Relaxed structures: Pnma YCuS2(100) on Pm-3m BaSnO3(100)

2 cells of YCuS2(100) on 3 of BaSnO3(100), with [010] along [010]; the film is strained by +4.9% and −0.7% in the plane and −1.6% along its normal. The learned potential PET-MAD placed the film on the substrate, for up to three pairs of terminations. DFT then relaxed up to 6 Å on each side of the interface, with the rest of the substrate held and the rest of the film rigid, and the same atoms of each slab alone.

The interface (15 Ba, 12 Cu, 45 O, 24 S, 15 Sn and 12 Y atoms), relaxed in r2SCAN+rVV10:
123
Lattice="4.1233 0 0 0 12.3698 0 0 0 53.76" pbc="T T F"
O 2.059 2.06 7.385
O 2.059 6.183 7.385
O 2.059 10.307 7.385
Ba 0.001 -0.001 7.51
Ba 0.001 4.122 7.51
Ba 0.001 8.245 7.51
O 0 2.06 9.446
Sn 2.061 2.059 9.424
O 2.062 4.122 9.446
O 0 6.183 9.446
Sn 2.061 6.183 9.424
O 2.062 8.245 9.446
O 0 10.306 9.446
Sn 2.061 10.306 9.424
O 2.062 12.368 9.446
O 2.061 2.062 11.495
Ba 4.121 4.12 11.524
O 2.061 6.185 11.495
Ba 4.121 8.244 11.524
O 2.061 10.309 11.495
Ba 4.121 12.367 11.524
O 2.062 0 13.558
O 0 2.062 13.558
Sn 2.062 2.062 13.558
O 2.062 4.123 13.558
O 0 6.185 13.558
Sn 2.062 6.185 13.558
O 2.062 8.246 13.558
O 0 10.308 13.558
Sn 2.062 10.308 13.558
Ba 0 0 15.62
O 2.062 2.062 15.62
Ba 0 4.123 15.62
O 2.062 6.185 15.62
Ba 0 8.246 15.62
O 2.062 10.308 15.62
O 2.062 0 17.682
O 0 2.062 17.682
Sn 2.062 2.062 17.682
O 2.062 4.123 17.682
O 0 6.185 17.682
Sn 2.062 6.185 17.682
O 2.062 8.246 17.682
O 0 10.308 17.682
Sn 2.062 10.308 17.682
Ba 0 0 19.743
O 2.062 2.062 19.743
Ba 0 4.123 19.743
O 2.062 6.185 19.743
Ba 0 8.246 19.743
O 2.062 10.308 19.743
O 2.063 0.015 21.79
O 0.002 2.05 21.844
Sn 2.063 2.065 21.82
O 2.063 4.109 21.772
O 0 6.191 21.801
Sn 2.062 6.163 21.812
O 2.062 8.237 21.783
O 0.002 10.315 21.806
Sn 2.063 10.319 21.797
Ba 0.001 8.225 23.73
O 2.066 10.402 23.845
Ba 0.004 0.012 23.851
O 2.065 2.124 23.929
Ba 0.002 4.133 23.871
O 2.062 6.004 23.891
O 2.061 8.264 25.283
O 2.069 12.26 25.722
O 0.004 2.412 25.934
Sn 2.069 10.217 25.922
Sn 2.067 1.885 26.006
Sn 2.061 6.371 25.988
O 4.122 5.987 26.168
O 2.058 4.365 26.474
O 0.009 10.152 26.488
Y 4.102 4.072 27.643
S 2.075 7.924 28.095
S 2.057 2.18 28.364
Y 0.011 9.558 28.72
S 2.071 11.035 29.804
S 2.262 4.986 29.86
Cu 2.766 0.783 29.971
Cu 2.188 7.207 30.245
Cu 0.134 5.71 31.026
S 0.123 8.087 31.098
S 0.145 1.921 31.157
Cu 0.708 12.163 31.297
Y 2.217 3.412 32.195
Y 2.205 9.6 32.286
S 0.16 4.877 33.161
S 0.16 11.062 33.161
S 2.222 1.784 34.383
S 2.222 7.969 34.383
Y 0.162 0.33 35.294
Y 0.162 6.514 35.294
Cu 2.22 2.733 36.461
Cu 2.22 8.918 36.461
S 2.223 5.047 36.571
S 2.223 11.232 36.571
S 0.157 1.91 37.568
S 0.157 8.095 37.568
Cu 0.162 4.229 37.672
Cu 0.162 10.414 37.672
Y 2.221 0.441 38.845
Y 2.221 6.626 38.845
S 0.16 5.168 39.756
S 0.16 11.352 39.756
S 2.221 2.075 40.977
S 2.221 8.26 40.977
Y 0.16 3.516 41.88
Y 0.16 9.701 41.88
Cu 2.223 1.182 43.088
S 2.22 5.052 43.094
Cu 2.223 7.367 43.088
S 2.22 11.237 43.094
S 0.161 1.977 44.181
S 0.161 8.162 44.181
Cu 0.176 5.84 44.301
Cu 0.176 12.025 44.301
Y 2.223 3.659 45.339
Y 2.223 9.844 45.339
S 0.163 4.916 46.363
S 0.163 11.101 46.363

The strained slab of Pnma YCuS2(100) alone (12 Cu, 24 S and 12 Y atoms), relaxed in r2SCAN+rVV10:
48
Lattice="4.1233 0 0 0 12.3698 0 0 0 32" pbc="T T F"
S 2.335 1.955 6.713
S 2.182 8.099 6.715
Y 0.261 3.211 7.745
Y 0.126 9.364 7.724
Cu 2.659 0.858 8.658
Cu 2.177 7.206 8.802
S 2.157 11.026 8.81
S 2.266 4.899 8.875
S 0.129 1.87 10.025
Cu 0.181 5.678 9.969
S 0.149 8 9.994
Cu 0.676 12.074 10.169
Y 2.22 3.393 11.207
Y 2.216 9.556 11.177
S 0.161 4.83 12.102
S 0.161 11.015 12.102
S 2.224 1.737 13.323
S 2.224 7.922 13.323
Y 0.163 0.283 14.235
Y 0.163 6.468 14.235
Cu 2.221 2.686 15.402
Cu 2.221 8.871 15.402
S 2.225 5 15.511
S 2.225 11.185 15.511
S 0.159 1.863 16.509
S 0.159 8.048 16.509
Cu 0.163 4.182 16.613
Cu 0.163 10.367 16.613
Y 2.223 0.395 17.786
Y 2.223 6.579 17.786
S 0.162 5.121 18.696
S 0.162 11.306 18.696
S 2.223 2.028 19.918
S 2.223 8.213 19.918
Y 0.161 3.469 20.821
Y 0.161 9.654 20.821
Cu 2.224 1.135 22.029
S 2.222 5.005 22.034
Cu 2.224 7.32 22.029
S 2.222 11.19 22.034
S 0.163 1.93 23.121
S 0.163 8.115 23.121
Cu 0.177 5.793 23.241
Cu 0.177 11.978 23.241
Y 2.225 3.612 24.279
Y 2.225 9.797 24.279
S 0.164 4.87 25.304
S 0.164 11.054 25.304

The interface (15 Ba, 12 Cu, 45 O, 24 S, 15 Sn and 12 Y atoms), relaxed in r2SCAN+rVV10:
123
Lattice="4.1233 0 0 0 12.3698 0 0 0 53.76" pbc="T T F"
Sn 2.06 2.06 6.971
O 4.122 2.059 6.952
O 2.064 4.122 6.952
Sn 2.06 6.184 6.971
O 4.122 6.182 6.952
O 2.064 8.245 6.952
Sn 2.06 10.307 6.971
O 4.122 10.306 6.952
O 2.064 12.368 6.952
Ba 4.122 4.12 8.944
Ba 4.122 8.243 8.944
Ba 4.122 12.366 8.944
O 2.062 2.061 8.997
O 2.062 6.184 8.997
O 2.062 10.307 8.997
O 0.001 2.061 11.053
Sn 2.062 2.06 11.059
O 2.064 4.122 11.054
O 0.001 6.185 11.053
Sn 2.062 6.183 11.059
O 2.064 8.245 11.054
O 0.001 10.308 11.053
Sn 2.062 10.306 11.059
O 2.064 12.368 11.054
Ba 0 0 13.114
O 2.062 2.062 13.114
Ba 0 4.123 13.114
O 2.062 6.185 13.114
Ba 0 8.246 13.114
O 2.062 10.308 13.114
O 2.062 0 15.175
O 0 2.062 15.175
Sn 2.062 2.062 15.175
O 2.062 4.123 15.175
O 0 6.185 15.175
Sn 2.062 6.185 15.175
O 2.062 8.246 15.175
O 0 10.308 15.175
Sn 2.062 10.308 15.175
Ba 0 0 17.237
O 2.062 2.062 17.237
Ba 0 4.123 17.237
O 2.062 6.185 17.237
Ba 0 8.246 17.237
O 2.062 10.308 17.237
O 2.062 0 19.298
O 0 2.062 19.298
Sn 2.062 2.062 19.298
O 2.062 4.123 19.298
O 0 6.185 19.298
Sn 2.062 6.185 19.298
O 2.062 8.246 19.298
O 0 10.308 19.298
Sn 2.062 10.308 19.298
Ba 0 8.216 21.339
Ba 0 0.055 21.364
O 2.061 1.978 21.352
Ba 0 4.105 21.351
O 2.062 6.305 21.358
O 2.062 10.288 21.38
O 2.062 4.128 23.249
O 4.123 2.055 23.322
O 0 6.226 23.329
Sn 2.061 2.046 23.433
Sn 2.062 6.161 23.416
Sn 2.061 10.341 23.396
O 2.062 12.312 23.499
O 2.062 8.344 23.603
O 0 10.289 23.757
O 2.06 2.205 25.403
Ba 4.123 4.051 25.368
O 2.062 6.136 25.42
Ba 0.001 8.003 25.485
Ba 4.119 0.219 25.871
O 2.057 11.219 26.831
S 4.119 2.821 28.249
S 4.116 8.729 28.351
Y 2.055 10.414 28.714
Y 2.057 4.098 29.381
S 4.117 11.906 30.249
Cu 4.119 1.824 30.32
S 4.118 5.708 30.37
Cu 4.112 8.064 30.518
Cu 2.056 0.251 31.391
S 2.054 8.881 31.42
S 2.056 2.599 31.499
Cu 2.04 6.598 31.503
Y 4.117 10.372 32.607
Y 4.117 4.201 32.7
S 2.055 5.64 33.556
S 2.055 11.825 33.556
S 4.118 2.547 34.778
S 4.118 8.732 34.778
Y 2.057 1.092 35.689
Y 2.057 7.277 35.689
Cu 4.115 3.496 36.856
Cu 4.115 9.681 36.856
S 4.119 5.809 36.966
S 4.119 11.994 36.966
S 2.053 2.673 37.963
S 2.053 8.857 37.963
Cu 2.057 4.992 38.068
Cu 2.057 11.177 38.068
Y 4.117 1.204 39.24
Y 4.117 7.389 39.24
S 2.056 5.93 40.151
S 2.056 12.115 40.151
S 4.117 2.838 41.372
S 4.117 9.023 41.372
Y 2.055 4.279 42.275
Y 2.055 10.464 42.275
Cu 4.119 1.945 43.483
S 4.116 5.815 43.489
Cu 4.119 8.13 43.483
S 4.116 12 43.489
S 2.057 2.74 44.575
S 2.057 8.924 44.575
Cu 2.071 0.418 44.696
Cu 2.071 6.603 44.696
Y 4.119 4.422 45.733
Y 4.119 10.607 45.733
S 2.058 5.679 46.758
S 2.058 11.864 46.758
